Relaxed surfaces of ZnTiO3 (Imma)

Miller indices refer to the conventional cell with roughly a = 6.0 Å, b = 17.9 Å, c = 8.4 Å. A slab's termination, or an adsorbate's site, needn't be the most stable one. Unless it was free, the lattice is the bulk crystal's, which may come from another functional.

A (010) slab with H2O added as an adsorbate (2 H, 25 O, 8 Ti and 8 Zn atoms), relaxed in r2SCAN+U with the first 10 atoms held:
43
Lattice="5.9672 0 0 0 8.4363 0 0 0 23.219" pbc="T T F"
O 2.977 2.027 6.082
O 5.96 2.194 6.08
Ti 1.485 2.11 7.115
Ti 4.47 2.11 7.119
O 1.402 0.173 7.528
O 4.549 0.171 7.525
O 1.569 4.049 7.527
O 4.386 4.051 7.523
Zn 5.962 5.016 7.829
Zn 2.975 7.639 7.832
O 5.956 2.009 8.687
O 2.978 2.216 8.705
Ti 5.957 0.052 8.797
Ti 2.98 4.16 8.786
O 2.97 6.125 8.928
O 5.96 6.527 8.929
Zn 5.948 3.049 10.347
O 1.304 0.057 10.355
O 4.638 0.053 10.35
Zn 2.974 1.132 10.385
O 1.638 4.169 10.359
O 4.3 4.17 10.369
Zn 1.494 6.37 10.367
Zn 4.447 6.359 10.369
O 2.965 6.128 11.784
O 5.952 6.525 11.791
Ti 5.949 0.042 11.937
Ti 2.94 4.18 11.874
O 5.948 2.015 12.025
O 2.979 2.229 12.023
Zn 5.938 4.975 12.833
O 1.41 0.164 13.181
O 4.522 0.18 13.17
O 1.556 4.051 13.193
Zn 2.969 7.473 13.183
O 4.332 4.096 13.254
Ti 1.474 2.093 13.584
Ti 4.448 2.094 13.583
H 3.553 5.285 14.353
O 2.963 2.031 14.639
O 5.947 2.194 14.625
O 3.272 6.152 14.738
H 2.563 5.95 15.357

A (010) slab with H2O added as an adsorbate (2 H, 25 O, 8 Ti and 8 Zn atoms), relaxed in r2SCAN+U with the first 10 atoms held:
43
Lattice="5.9672 0 0 0 8.4363 0 0 0 23.219" pbc="T T F"
O 2.977 2.027 6.082
O 5.96 2.194 6.08
Ti 1.485 2.11 7.115
Ti 4.47 2.11 7.119
O 1.402 0.173 7.528
O 4.549 0.171 7.525
O 1.569 4.049 7.527
O 4.386 4.051 7.523
Zn 5.962 5.016 7.829
Zn 2.975 7.639 7.832
O 5.956 2.009 8.688
O 2.978 2.216 8.705
Ti 5.957 0.053 8.797
Ti 2.98 4.161 8.786
O 2.971 6.125 8.927
O 5.96 6.527 8.93
Zn 5.949 3.051 10.348
O 1.306 0.057 10.355
O 4.639 0.052 10.351
Zn 2.975 1.132 10.383
O 1.639 4.17 10.358
O 4.301 4.171 10.369
Zn 1.493 6.368 10.368
Zn 4.45 6.357 10.37
O 2.964 6.129 11.784
O 5.953 6.527 11.794
Ti 5.952 0.043 11.936
Ti 2.941 4.179 11.874
O 5.953 2.016 12.025
O 2.98 2.229 12.022
Zn 5.939 4.981 12.844
O 1.413 0.164 13.182
O 4.526 0.184 13.168
O 1.558 4.052 13.193
Zn 2.974 7.478 13.175
O 4.333 4.095 13.252
Ti 1.474 2.094 13.583
Ti 4.449 2.095 13.582
H 3.553 5.281 14.351
O 2.964 2.03 14.638
O 5.948 2.195 14.625
O 3.333 6.171 14.724
H 2.699 6.033 15.433

A (010) slab with NH3 added as an adsorbate (3 H, 1 N, 24 O, 8 Ti and 8 Zn atoms), relaxed in r2SCAN+U with the first 10 atoms held:
44
Lattice="5.9672 0 0 0 8.4363 0 0 0 23.219" pbc="T T F"
O 2.977 2.027 6.082
O 5.96 2.194 6.08
Ti 1.485 2.11 7.115
Ti 4.47 2.11 7.119
O 1.402 0.173 7.528
O 4.549 0.171 7.525
O 1.569 4.049 7.527
O 4.386 4.051 7.523
Zn 5.962 5.016 7.829
Zn 2.975 7.639 7.832
O 5.958 2.006 8.705
O 2.979 2.212 8.687
Ti 5.958 0.062 8.791
Ti 2.979 4.168 8.794
O 2.976 6.129 8.931
O 5.963 6.532 8.925
Zn 2.979 1.169 10.342
O 4.297 4.167 10.349
O 1.324 0.049 10.366
O 4.63 0.048 10.37
Zn 5.962 3.088 10.386
O 1.662 4.165 10.351
Zn 1.47 6.291 10.365
Zn 4.488 6.292 10.366
O 2.978 6.132 11.789
O 0 6.525 11.787
Ti 0.002 0.03 11.893
Ti 2.979 4.18 11.927
O 5.956 1.994 12.025
O 2.981 2.206 12.022
Zn 2.982 7.704 12.792
O 4.576 0.148 13.235
O 1.394 0.164 13.209
O 4.404 4.049 13.171
O 1.555 4.052 13.169
Zn 5.966 5.201 13.213
Ti 1.484 2.131 13.576
Ti 4.478 2.134 13.571
O 2.98 2.04 14.624
O 5.963 2.208 14.639
H 5.473 7.279 14.618
N 5.845 6.367 14.9
H 0.775 6.542 15.338
H 5.236 5.967 15.605

A (010) slab (24 O, 8 Ti and 8 Zn atoms), relaxed in r2SCAN+U with the first 10 atoms held:
40
Lattice="5.9672 0 0 0 8.4363 0 0 0 23.219" pbc="T T F"
O 2.977 2.027 6.082
O 5.96 2.194 6.08
Ti 1.485 2.11 7.115
Ti 4.47 2.11 7.119
O 1.402 0.173 7.528
O 4.549 0.171 7.525
O 1.569 4.049 7.527
O 4.386 4.051 7.523
Zn 5.962 5.016 7.829
Zn 2.975 7.639 7.832
O 5.958 2.006 8.696
O 2.978 2.214 8.697
Ti 5.958 0.057 8.795
Ti 2.978 4.163 8.796
O 2.975 6.127 8.926
O 5.962 6.529 8.926
O 1.317 0.046 10.36
O 4.632 0.045 10.36
Zn 2.976 1.153 10.359
Zn 5.962 3.068 10.36
O 1.652 4.174 10.359
O 4.305 4.174 10.359
Zn 1.484 6.327 10.358
Zn 4.469 6.327 10.358
O 2.975 6.127 11.792
O 5.962 6.529 11.793
Ti 5.96 0.056 11.923
Ti 2.978 4.164 11.926
O 5.958 2.005 12.022
O 2.979 2.214 12.022
Zn 5.962 5.016 12.889
Zn 2.977 7.64 12.888
O 1.402 0.172 13.191
O 4.55 0.17 13.196
O 1.569 4.049 13.192
O 4.387 4.05 13.196
Ti 1.486 2.109 13.603
Ti 4.469 2.109 13.599
O 2.977 2.026 14.638
O 5.961 2.194 14.638
